Relaxed structures from a DFT study of interstitial H in amorphous Ga-Zn oxide (Ga:Zn = 1:1)

They can include metastable forms and reference structures, such as a clean host or a free molecule. Learned potentials proposed many of the starting structures, and made any amorphous part.

A periodic cell (Ga36HO90Zn36, charge +1), relaxed in r2SCAN:
163
Lattice="12.6413 0 0 0 12.6413 0 0 0 12.6413" pbc="T T T"
Zn 2.724 6.344 0.021
O 11.279 1.427 0.058
O 7.97 12.04 0.134
Ga 10.429 2.964 0.362
O 5.657 9.817 0.368
Zn 8.895 7.851 0.512
O 3.875 2.578 0.614
O 11.454 4.487 0.697
Ga 4.227 10.932 0.858
O 8.893 5.64 1.003
Ga 11.54 9.332 1.054
Zn 12.244 0.288 1.208
O 6.372 4.433 1.161
Zn 7.668 0.965 1.253
O 2.364 7.637 1.325
O 11.087 11.205 1.296
Zn 2.62 1.197 1.43
O 1.352 12.336 1.432
O 10.84 7.614 1.466
Zn 7.263 10.842 1.538
O 9.06 2.749 1.635
Ga 5.366 2.966 1.639
Zn 6.311 8.237 1.632
Ga 10.852 5.854 1.939
O 8.075 9.072 1.858
Ga 8.032 4.389 2.09
O 5.538 11.75 2.058
O 0.35 9.391 2.361
O 1.441 2.535 2.55
O 3.313 10.338 2.474
Ga 1.541 10.856 2.456
O 6.614 1.924 2.573
O 12.625 5.77 2.728
O 8.473 12.145 2.741
Zn 3.537 8.364 2.796
Zn 0.903 7.489 2.898
Ga 10.262 11.742 2.906
O 11.335 0.634 3.091
Zn 10.158 2.191 3.137
Ga 0.643 4.116 3.111
O 9.851 4.911 3.233
O 5.357 7.858 3.181
O 3.388 0.761 3.34
O 4.482 3.421 3.35
Zn 9.013 8.958 3.556
Ga 4.761 12.214 3.61
O 7.208 4.793 3.702
Ga 2.848 2.591 3.848
O 10.479 10.234 3.859
O 11.825 3.215 4.038
O 2.449 7.465 4.191
O 1.009 11.391 4.199
Ga 7.088 1.757 4.303
O 2.07 4.332 4.318
Zn 12.272 9.953 4.378
Zn 7.679 11.437 4.391
Zn 12.591 1.391 4.48
Ga 5.638 4.283 4.546
O 9.675 7.421 4.45
O 7.38 9.609 4.539
O 8.915 1.778 4.558
Zn 8.436 5.938 4.639
O 6.232 0.127 4.788
Ga 10.73 4.494 4.794
Ga 6.18 8.282 4.789
Ga 2.937 5.844 4.901
O 12.616 8.251 5.146
Ga 2.256 12.375 5.106
O 1.887 1.591 5.285
O 3.938 11.59 5.271
O 4.672 5.538 5.451
O 6.369 2.885 5.554
O 7.181 6.957 5.734
Ga 10.945 7.639 5.728
O 9.016 11.752 5.748
O 11.593 5.771 5.768
Ga 9.675 0.797 5.93
O 9.289 4.359 6.032
O 11.508 0.951 6.081
Zn 1.591 8.118 6.221
O 5.001 8.395 6.171
Zn 5.308 0.006 6.477
O 2.111 6.13 6.569
Zn 4.167 9.996 6.579
O 10.77 9.425 6.747
Zn 7.792 3.131 6.905
H 0.592 12.432 6.873
Zn 5.419 6.671 7.032
Ga 9.242 10.468 7.02
O 1.534 12.2 6.953
Zn 0.288 5.733 7.149
Zn 2.508 1.914 7.247
O 2.432 9.531 7.204
O 9.899 6.968 7.304
Ga 8.142 7.5 7.263
O 8.86 1.575 7.371
O 3.534 3.536 7.471
Ga 10.207 5.145 7.482
O 7.92 9.279 7.572
Zn 11.883 1.861 7.676
O 4.301 0.972 7.802
O 11.794 4.172 7.921
Ga 3.004 5.172 7.923
O 5.328 11.085 7.862
O 0.207 7.519 8.063
Ga 11.733 8.972 8.269
Ga 1.737 10.81 8.28
O 0.992 2.111 8.413
O 6.63 3.532 8.423
O 7.009 6.578 8.373
O 9.264 11.516 8.525
O 4.24 6.309 8.578
Zn 4.88 2.796 8.688
Zn 6.433 9.699 8.764
O 9.223 4.609 8.945
O 0.131 10.365 8.934
Ga 9.214 0.655 8.951
O 1.584 5.153 9.124
Ga 4.465 12.237 9.071
Ga 0.545 3.67 9.203
Ga 7.395 5.001 9.165
O 10.845 1.547 9.317
O 2.825 11.567 9.588
O 10.654 8.847 9.719
Zn 0.966 6.978 9.79
Zn 10.394 3.382 9.872
O 5.306 8.553 10.061
Zn 9.378 10.271 10.076
O 8.052 1.085 10.249
Ga 4.12 7.148 10.204
O 4.158 2.602 10.51
O 7.421 10.168 10.502
O 5.378 12.639 10.559
O 12.203 3.593 10.728
O 2.44 7.616 10.838
Zn 12.247 10.675 10.826
Zn 11.682 0.737 10.907
O 10.575 11.699 10.876
O 7.225 4.772 11.007
Zn 7.186 12.148 11.008
Zn 7.517 2.674 11.187
O 12.276 6.54 11.163
O 9.437 6.901 11.326
Ga 10.989 7.922 11.294
O 0.637 12.315 11.265
Ga 6.347 8.986 11.508
Ga 2.347 11.827 11.462
O 9.397 3.51 11.577
O 4.301 5.802 11.576
Zn 3.323 3.845 11.677
Ga 4.772 1.366 11.778
Ga 8.866 5.301 11.804
Ga 0.002 4.916 11.954
O 12.553 9.151 12.066
O 10.017 9.304 12.348
O 2.873 10.301 12.319
O 1.763 4.717 12.365
Zn 6.034 5.669 12.374
Zn 1.787 8.756 12.394
O 6.823 7.476 12.518
Zn 9.715 11.314 12.534
O 3.636 0.051 12.579
O 6.386 1.891 12.552

A periodic cell (Ga36HO90Zn36, charge +1), relaxed in HSE06:
163
Lattice="12.6413 0 0 0 12.6413 0 0 0 12.6413" pbc="T T T"
O 11.296 1.444 0.071
O 7.973 12.032 0.144
Ga 10.427 2.969 0.362
O 5.658 9.815 0.369
Zn 8.909 7.845 0.519
O 3.891 2.583 0.609
O 11.45 4.49 0.682
Ga 4.226 10.924 0.862
O 8.895 5.633 1
Ga 11.548 9.328 1.051
Zn 12.237 0.293 1.236
O 6.377 4.426 1.152
Zn 7.647 0.957 1.255
O 2.374 7.63 1.288
O 11.088 11.199 1.312
Zn 2.627 1.192 1.422
O 1.347 12.331 1.432
O 10.865 7.602 1.458
Zn 7.262 10.837 1.548
O 9.07 2.76 1.643
Zn 6.328 8.242 1.63
Ga 5.359 2.978 1.651
Ga 10.862 5.846 1.933
O 8.088 9.068 1.86
Ga 8.03 4.391 2.082
O 5.527 11.725 2.077
O 0.353 9.383 2.359
O 3.298 10.315 2.45
O 1.445 2.543 2.545
Ga 1.542 10.852 2.451
O 6.605 1.926 2.576
O 12.634 5.747 2.715
Zn 0.939 7.456 2.811
Zn 3.542 8.35 2.787
O 8.474 12.138 2.752
Ga 10.259 11.739 2.915
O 11.325 0.633 3.102
Ga 0.647 4.104 3.129
Zn 10.15 2.192 3.153
O 9.866 4.921 3.234
O 5.364 7.854 3.17
O 3.434 0.81 3.29
O 4.481 3.447 3.345
Zn 9.012 8.969 3.573
Ga 4.764 12.253 3.611
O 7.21 4.807 3.686
Ga 2.854 2.584 3.832
O 10.481 10.243 3.874
O 11.825 3.217 4.054
O 2.437 7.431 4.142
O 1.017 11.377 4.193
Ga 7.086 1.765 4.302
O 2.072 4.311 4.332
Zn 12.279 9.924 4.354
Zn 7.678 11.447 4.409
Zn 12.581 1.391 4.498
Ga 5.642 4.301 4.533
O 9.674 7.428 4.465
O 7.36 9.62 4.514
O 8.908 1.763 4.567
Zn 8.438 5.939 4.644
O 6.227 0.142 4.794
Ga 10.74 4.512 4.793
Ga 6.177 8.287 4.776
Ga 2.927 5.841 4.89
O 12.605 8.272 5.212
Ga 2.228 12.336 5.152
O 1.902 1.555 5.272
O 3.928 11.611 5.26
O 4.662 5.54 5.44
O 6.381 2.908 5.538
O 7.179 6.972 5.726
Ga 10.937 7.645 5.745
O 11.588 5.776 5.784
O 9.006 11.75 5.773
Ga 9.671 0.79 5.938
O 9.294 4.365 6.02
O 11.501 0.937 6.094
O 4.998 8.404 6.151
Zn 1.567 8.116 6.279
Zn 5.299 0.001 6.481
O 2.106 6.137 6.555
Zn 4.171 9.996 6.587
O 10.745 9.418 6.78
Zn 7.79 3.124 6.909
H 0.545 12.403 6.873
Zn 5.412 6.679 7.014
Ga 9.235 10.468 7.04
O 1.483 12.177 6.959
Zn 2.51 1.937 7.234
Zn 0.283 5.738 7.162
O 2.434 9.552 7.209
O 9.883 6.962 7.304
Ga 8.132 7.503 7.26
O 8.864 1.571 7.376
O 3.533 3.55 7.481
Ga 10.199 5.144 7.474
O 7.909 9.279 7.574
Zn 11.874 1.849 7.69
O 4.291 0.974 7.8
O 11.776 4.169 7.922
Ga 3 5.186 7.908
O 5.321 11.092 7.867
O 0.208 7.527 8.075
Ga 11.726 8.971 8.281
Ga 1.731 10.81 8.297
O 0.99 2.126 8.394
O 6.631 3.534 8.426
O 7.003 6.565 8.355
O 9.261 11.516 8.539
O 4.224 6.329 8.562
Zn 4.878 2.801 8.69
Zn 6.437 9.714 8.779
O 9.218 4.604 8.934
O 0.134 10.35 8.945
Ga 9.211 0.654 8.957
O 1.563 5.158 9.083
Ga 4.459 12.249 9.071
Ga 0.534 3.674 9.188
Ga 7.398 5.001 9.16
O 10.839 1.541 9.327
O 2.824 11.578 9.585
O 10.659 8.842 9.734
Zn 0.968 6.971 9.798
Zn 10.395 3.385 9.868
O 5.316 8.549 10.068
Zn 9.384 10.266 10.085
O 8.048 1.083 10.244
Ga 4.132 7.149 10.194
O 4.163 2.594 10.511
O 7.423 10.169 10.514
O 5.373 12.637 10.557
O 12.205 3.603 10.714
O 2.454 7.611 10.829
Zn 12.246 10.678 10.832
Zn 11.679 0.732 10.926
O 10.572 11.695 10.892
O 7.24 4.779 11
Zn 7.183 12.155 11.02
Zn 7.522 2.673 11.187
O 12.288 6.544 11.175
O 0.647 12.314 11.248
O 9.457 6.892 11.338
Ga 10.999 7.919 11.304
Ga 6.349 8.986 11.514
Ga 2.354 11.838 11.461
O 9.401 3.511 11.577
O 4.315 5.801 11.557
Zn 3.338 3.837 11.686
Ga 4.778 1.366 11.777
Ga 8.872 5.3 11.806
Ga 0.002 4.911 11.949
O 12.561 9.154 12.07
O 1.763 4.713 12.338
O 2.887 10.312 12.302
Zn 6.045 5.671 12.364
Zn 1.804 8.769 12.373
O 10.032 9.298 12.359
O 6.393 1.88 12.543
O 6.828 7.479 12.514
O 3.638 0.055 12.576
Zn 2.724 6.338 12.62
Zn 9.719 11.306 12.551

A periodic cell (Ga36HO90Zn36, charge -1), relaxed in r2SCAN:
163
Lattice="12.6413 0 0 0 12.6413 0 0 0 12.6413" pbc="T T T"
O 11.272 1.419 0.03
Zn 2.722 6.315 0.038
O 7.939 12.038 0.147
Ga 10.374 2.949 0.249
O 5.614 9.825 0.378
Zn 8.866 7.832 0.474
O 3.855 2.579 0.586
O 11.391 4.485 0.592
O 8.856 5.596 0.946
Ga 4.166 10.905 0.93
Ga 11.52 9.286 1.048
Zn 7.641 1.067 1.103
O 6.336 4.431 1.124
Zn 12.21 0.247 1.183
O 11.031 11.156 1.309
Zn 2.597 1.167 1.425
O 2.401 7.604 1.352
O 10.779 7.587 1.46
O 9.033 2.72 1.553
Zn 7.224 10.9 1.598
O 1.293 12.327 1.602
Ga 5.287 3.004 1.657
Zn 6.293 8.289 1.655
O 8.072 9.108 1.818
Ga 10.839 5.815 1.883
Ga 7.998 4.359 2.041
O 5.468 11.667 2.14
O 0.347 9.343 2.278
O 6.597 1.953 2.502
O 1.471 2.572 2.504
O 12.639 5.763 2.639
O 3.227 10.351 2.58
Ga 1.42 10.823 2.619
Zn 3.504 8.358 2.829
O 8.442 12.149 2.775
Ga 10.228 11.723 2.924
Zn 0.824 7.535 2.986
O 11.307 0.608 3.072
Zn 10.136 2.157 3.06
Ga 0.66 4.122 3.093
O 3.564 0.93 3.17
O 9.861 4.848 3.176
O 5.341 7.89 3.215
O 4.436 3.523 3.312
Zn 8.987 8.973 3.522
O 7.21 4.797 3.667
Ga 4.613 12.179 3.65
Ga 2.843 2.553 3.834
O 10.428 10.247 3.931
O 11.841 3.159 3.958
Ga 7.038 1.703 4.239
O 2.425 7.447 4.24
O 9.671 7.387 4.322
O 2.047 4.301 4.364
O 0.888 11.336 4.385
Zn 7.658 11.434 4.437
Zn 12.575 1.349 4.493
O 8.869 1.89 4.506
Ga 5.64 4.273 4.513
O 7.345 9.601 4.489
Zn 8.444 5.903 4.624
Ga 10.761 4.422 4.735
O 6.172 0.091 4.775
Ga 6.164 8.273 4.843
Ga 2.951 5.81 4.915
Zn 12.041 10.164 4.955
O 12.623 8.298 5.061
O 1.908 1.504 5.263
O 3.82 11.625 5.323
O 4.707 5.568 5.378
O 6.327 2.841 5.487
O 11.788 5.72 5.499
Ga 11.055 7.449 5.465
Ga 2.049 12.238 5.499
O 8.982 11.942 5.748
O 7.272 6.988 5.761
Ga 9.613 1.015 5.95
O 9.371 4.44 5.993
O 11.43 1.013 6.058
Zn 1.618 8.128 6.188
O 5.078 8.334 6.3
Zn 5.287 12.591 6.481
O 2.193 6.107 6.611
O 10.997 9.755 6.72
Zn 4.181 9.92 6.661
Zn 7.688 3.343 6.855
Zn 0.336 5.784 7.034
Zn 5.623 6.42 7.045
Ga 9.382 10.662 6.97
O 10.056 7.06 7.118
O 2.338 9.693 7.057
Ga 8.295 7.689 7.176
O 1.341 12.354 7.207
Zn 2.607 1.917 7.261
O 8.721 1.751 7.393
O 8.054 9.471 7.406
Ga 10.207 5.222 7.487
O 3.677 3.522 7.55
Zn 12.368 1.033 7.706
O 6.614 4.703 7.666
O 4.326 0.91 7.833
O 11.834 4.474 7.925
O 5.366 11.003 7.879
Ga 3.088 5.156 7.992
O 0.287 7.57 7.972
Ga 11.782 8.998 8.233
Ga 1.695 10.899 8.294
O 1.066 2.201 8.356
O 9.397 11.617 8.516
O 4.32 6.336 8.602
O 7.309 7.184 8.633
Zn 6.521 9.472 8.714
Zn 4.911 2.725 8.822
Ga 9.25 0.749 8.893
O 9.223 4.685 8.928
Ga 0.483 3.717 9.089
Ga 7.466 5.413 9.105
O 0.218 10.254 9.084
Ga 4.508 12.155 9.088
O 10.969 1.492 9.198
O 1.667 5.117 9.186
H 6.457 2.713 9.337
O 10.595 8.798 9.598
O 2.865 11.506 9.632
Zn 0.993 6.962 9.726
Zn 10.395 3.338 9.764
Zn 9.409 10.3 10.019
O 5.242 8.602 10.109
Ga 4.107 7.156 10.23
O 8.241 1.016 10.338
O 3.907 2.473 10.522
O 7.447 10.145 10.47
O 12.175 3.586 10.648
O 5.397 12.62 10.575
O 2.416 7.613 10.845
Zn 11.638 0.706 10.889
Zn 7.32 2.663 10.868
O 7.201 4.907 10.876
Zn 12.295 10.659 10.917
O 10.617 11.636 10.924
O 12.245 6.533 11.043
Zn 7.217 12.133 10.979
Ga 10.964 7.92 11.21
O 9.439 6.874 11.312
O 0.651 12.33 11.323
O 9.344 3.481 11.455
Ga 6.334 9.018 11.516
Ga 2.365 11.797 11.464
O 4.275 5.784 11.579
Zn 3.188 3.786 11.664
Ga 8.85 5.263 11.74
Ga 4.725 1.355 11.78
Ga 12.599 4.92 11.866
O 12.529 9.081 12.059
Zn 6.031 5.68 12.335
O 10.003 9.271 12.299
O 6.377 1.926 12.415
O 1.695 4.729 12.373
O 2.817 10.285 12.39
O 6.801 7.5 12.532
Zn 1.762 8.717 12.451
Zn 9.66 11.257 12.539
O 3.615 0.024 12.608

A periodic cell (Ga36HO90Zn36, charge -1), relaxed in HSE06:
163
Lattice="12.6413 0 0 0 12.6413 0 0 0 12.6413" pbc="T T T"
O 11.287 1.432 0.042
Ga 10.37 2.949 0.242
O 7.944 12.044 0.159
O 5.608 9.822 0.387
Zn 8.874 7.835 0.471
O 3.858 2.565 0.597
O 11.384 4.482 0.575
O 8.856 5.584 0.939
Ga 4.153 10.888 0.942
Ga 11.521 9.278 1.043
Zn 7.636 1.085 1.088
O 6.335 4.422 1.118
Zn 12.2 0.246 1.213
O 2.403 7.585 1.327
O 11.026 11.143 1.331
Zn 2.595 1.143 1.436
O 10.791 7.571 1.435
O 9.035 2.72 1.548
Zn 7.223 10.912 1.611
O 1.283 12.307 1.613
Ga 5.285 3.003 1.66
Zn 6.31 8.3 1.658
O 8.084 9.115 1.819
Ga 10.837 5.805 1.869
Ga 7.995 4.357 2.03
O 5.447 11.639 2.162
O 0.341 9.321 2.272
O 6.591 1.947 2.504
O 1.474 2.569 2.499
O 12.64 5.736 2.613
O 3.199 10.311 2.556
Ga 1.406 10.802 2.626
Zn 0.888 7.487 2.847
Zn 3.512 8.345 2.829
O 8.442 12.138 2.795
Ga 10.223 11.716 2.937
O 11.293 0.603 3.081
Zn 10.126 2.154 3.066
Ga 0.659 4.107 3.094
O 3.571 0.936 3.174
O 9.871 4.841 3.167
O 5.348 7.88 3.207
O 4.437 3.521 3.308
Zn 8.983 8.984 3.537
O 7.21 4.803 3.65
Ga 4.637 12.211 3.666
Ga 2.841 2.553 3.824
O 11.841 3.155 3.957
O 10.417 10.262 3.967
Ga 7.041 1.712 4.238
O 2.403 7.424 4.206
O 9.676 7.379 4.299
O 2.05 4.294 4.351
O 0.892 11.326 4.39
Zn 12.563 1.351 4.509
O 8.866 1.887 4.513
Ga 5.64 4.283 4.496
O 7.326 9.61 4.473
Zn 7.669 11.439 4.468
Zn 8.446 5.899 4.62
Ga 10.769 4.425 4.725
O 6.177 0.107 4.786
Ga 6.164 8.273 4.831
Ga 2.939 5.808 4.905
Zn 12.024 10.182 5.004
O 12.6 8.331 5.145
O 1.91 1.495 5.255
O 3.824 11.633 5.315
O 4.694 5.563 5.362
Ga 11.062 7.422 5.433
O 6.336 2.861 5.472
O 11.806 5.712 5.481
Ga 2.053 12.231 5.495
O 7.28 7.001 5.747
O 8.965 11.96 5.792
Ga 9.604 1.026 5.965
O 9.383 4.451 5.979
O 11.418 1.018 6.067
Zn 1.616 8.133 6.186
O 5.073 8.326 6.276
Zn 5.282 12.576 6.491
O 2.188 6.112 6.596
Zn 4.192 9.906 6.684
O 11.005 9.842 6.783
Zn 7.68 3.351 6.855
Zn 0.326 5.81 7.042
Zn 5.62 6.421 7.028
Ga 9.374 10.685 7.011
O 10.056 7.063 7.087
O 2.351 9.691 7.065
Zn 2.599 1.926 7.248
Ga 8.297 7.697 7.161
O 1.34 12.341 7.2
O 8.725 1.766 7.407
O 8.055 9.473 7.397
Ga 10.203 5.231 7.476
O 3.664 3.529 7.559
Zn 12.363 1.022 7.712
O 6.637 4.734 7.656
O 4.32 0.906 7.838
O 11.825 4.483 7.913
O 5.367 11.004 7.888
Ga 3.081 5.167 7.976
O 0.281 7.574 7.995
Ga 11.791 9.009 8.24
O 1.054 2.211 8.335
Ga 1.702 10.898 8.293
O 4.309 6.343 8.589
O 7.333 7.196 8.628
O 9.33 11.626 8.56
Zn 6.55 9.477 8.737
Zn 4.871 2.709 8.843
Ga 9.238 0.76 8.909
O 9.23 4.698 8.918
Ga 0.476 3.723 9.068
Ga 7.481 5.431 9.1
O 0.243 10.242 9.096
Ga 4.509 12.157 9.091
O 10.961 1.483 9.207
O 1.654 5.122 9.155
H 6.442 2.755 9.318
O 10.612 8.801 9.609
O 2.871 11.507 9.627
Zn 0.994 6.958 9.734
Zn 10.397 3.344 9.758
Zn 9.418 10.29 10.045
O 5.254 8.588 10.118
Ga 4.121 7.147 10.222
O 8.223 1.036 10.341
O 3.886 2.444 10.54
O 7.445 10.144 10.493
O 12.179 3.596 10.627
O 5.394 12.617 10.577
O 2.433 7.596 10.847
Zn 11.645 0.705 10.905
Zn 7.296 2.676 10.861
O 7.217 4.92 10.867
Zn 12.298 10.663 10.915
O 10.618 11.638 10.941
Zn 7.218 12.142 10.989
O 12.257 6.535 11.061
Ga 10.973 7.918 11.215
O 9.456 6.87 11.317
O 0.667 12.327 11.309
O 9.353 3.488 11.45
Ga 6.328 9.019 11.529
Ga 2.373 11.794 11.457
O 4.292 5.78 11.565
Zn 3.18 3.754 11.694
Ga 8.86 5.264 11.736
Ga 4.719 1.339 11.789
Ga 12.596 4.912 11.858
O 12.531 9.083 12.06
Zn 6.043 5.683 12.33
O 10.012 9.272 12.298
O 6.364 1.926 12.41
O 1.688 4.72 12.361
Zn 1.77 8.724 12.434
O 2.829 10.283 12.371
O 6.809 7.504 12.535
O 3.613 0.012 12.614
Zn 2.722 6.307 12.632
Zn 9.667 11.257 12.557

A periodic cell (Ga36HO90Zn36, charge -1), relaxed in r2SCAN:
163
Lattice="12.6413 0 0 0 12.6413 0 0 0 12.6413" pbc="T T T"
Zn 2.657 6.333 0.026
O 11.446 1.563 0.112
O 7.911 12.04 0.133
Ga 10.382 2.982 0.311
Zn 8.817 7.922 0.354
O 5.599 9.827 0.392
O 3.943 2.583 0.618
O 11.387 4.537 0.557
O 8.879 5.633 0.904
Ga 4.168 10.913 0.96
O 6.35 4.423 1.099
Ga 11.567 9.39 1.064
Zn 7.604 1.043 1.185
O 10.799 7.674 1.202
O 11.003 11.204 1.227
Zn 12.242 0.336 1.292
O 2.323 7.636 1.309
Zn 2.645 1.186 1.415
O 9.056 2.75 1.609
Zn 6.302 8.267 1.638
Zn 7.202 10.892 1.575
O 1.331 12.353 1.553
Ga 5.294 3.064 1.762
Ga 10.822 5.907 1.788
O 8.076 9.102 1.796
Ga 8.013 4.405 2.006
O 5.455 11.691 2.164
O 0.305 9.411 2.345
O 1.502 2.626 2.423
O 3.206 10.287 2.507
O 6.628 2.031 2.582
O 12.61 5.824 2.586
Ga 1.471 10.864 2.582
O 8.407 12.179 2.736
Zn 3.474 8.332 2.762
Ga 10.187 11.783 2.844
Ga 0.653 4.164 2.983
O 11.266 0.656 3.059
O 3.648 1.06 3.14
O 9.905 4.951 3.113
Zn 0.752 7.566 3.103
Zn 10.096 2.24 3.196
O 5.317 7.897 3.172
O 4.431 3.68 3.337
Zn 8.964 8.998 3.522
O 7.217 4.926 3.589
Ga 4.702 12.327 3.705
Ga 2.844 2.635 3.796
O 10.406 10.309 3.848
O 11.86 3.224 3.917
O 2.424 7.471 4.21
O 2.003 4.345 4.305
O 9.719 7.462 4.331
O 0.885 11.434 4.295
Ga 7.05 1.8 4.352
Zn 7.651 11.502 4.432
Zn 12.568 1.402 4.481
Ga 5.675 4.47 4.493
O 7.358 9.654 4.494
O 8.887 1.723 4.63
Zn 8.528 5.913 4.597
Zn 12.103 10.149 4.636
Ga 10.887 4.615 4.654
O 6.199 0.16 4.781
Ga 6.162 8.322 4.769
Ga 2.899 5.833 4.893
O 0.004 8.368 5.035
O 1.889 1.548 5.182
O 3.764 11.62 5.183
O 4.658 5.669 5.418
O 11.85 5.923 5.449
Ga 2.066 12.282 5.434
O 6.345 3.069 5.491
O 7.202 6.982 5.607
Ga 10.99 7.631 5.613
O 9.46 4.452 5.807
O 8.933 11.743 5.88
Ga 9.691 0.786 6.008
O 11.497 0.901 6.024
Zn 1.62 8.176 6.178
O 5.068 8.511 6.226
Zn 4.173 10.151 6.458
O 2.124 6.146 6.572
O 10.812 9.406 6.668
Zn 5.995 0.134 6.862
Zn 0.251 5.845 7.045
Zn 5.342 6.731 7.014
Zn 2.588 1.946 7.104
O 2.395 9.685 7.063
Ga 9.241 10.389 7.054
O 1.367 12.348 7.144
O 9.908 6.897 7.169
Ga 8.138 7.417 7.157
Zn 6.734 2.333 7.252
O 3.639 3.59 7.416
Ga 10.091 5.052 7.419
O 7.932 9.172 7.611
H 8.193 0.96 7.742
Zn 12.45 0.973 7.676
O 9.136 1.263 7.714
O 4.177 0.966 7.823
O 5.355 11.086 7.841
O 11.786 4.47 7.879
Ga 2.975 5.165 7.929
O 0.312 7.617 7.971
O 7 6.381 8.182
Ga 11.765 9.002 8.232
Ga 1.695 10.895 8.24
O 1.099 2.244 8.267
O 4.208 6.324 8.576
Zn 6.354 9.637 8.71
O 9.487 11.174 8.677
Zn 4.582 2.696 8.867
O 6.502 3.262 8.931
O 9.155 4.423 8.855
Ga 0.429 3.708 9.02
O 0.115 10.386 8.964
Ga 4.428 12.233 9.021
Ga 7.357 4.885 9.117
O 1.605 5.118 9.167
O 11.22 1.401 9.264
Ga 9.753 0.2 9.415
O 10.696 8.659 9.632
O 2.866 11.442 9.602
Zn 10.361 3.142 9.715
Zn 0.971 6.963 9.709
O 5.258 8.5 10.043
Zn 9.229 9.832 10.131
O 8.29 0.903 10.247
Ga 4.059 7.114 10.22
O 5.356 0.026 10.51
O 7.302 10.14 10.466
O 3.892 2.48 10.611
O 12.193 3.531 10.623
O 2.39 7.618 10.84
Zn 12.217 10.789 10.812
Zn 7.476 2.557 10.861
O 10.669 11.981 10.902
Zn 12.047 1.008 11.007
O 7.243 4.879 10.962
Zn 7.152 12.147 10.973
O 12.323 6.531 11.116
O 9.468 6.885 11.272
Ga 11.037 7.891 11.294
O 0.752 12.322 11.286
Ga 2.448 11.774 11.436
O 9.395 3.447 11.453
Ga 6.227 9.008 11.512
O 4.25 5.777 11.586
Ga 8.902 5.261 11.711
Ga 4.777 1.355 11.816
Zn 3.243 3.814 11.766
Ga 12.626 4.868 11.844
O 12.472 9.207 12.033
O 9.834 9.399 12.048
Zn 6.028 5.668 12.318
O 6.467 1.861 12.363
O 1.698 4.696 12.421
Zn 1.728 8.758 12.415
O 2.867 10.265 12.355
Zn 9.658 11.374 12.418
O 6.772 7.504 12.502
O 3.657 0.019 12.615
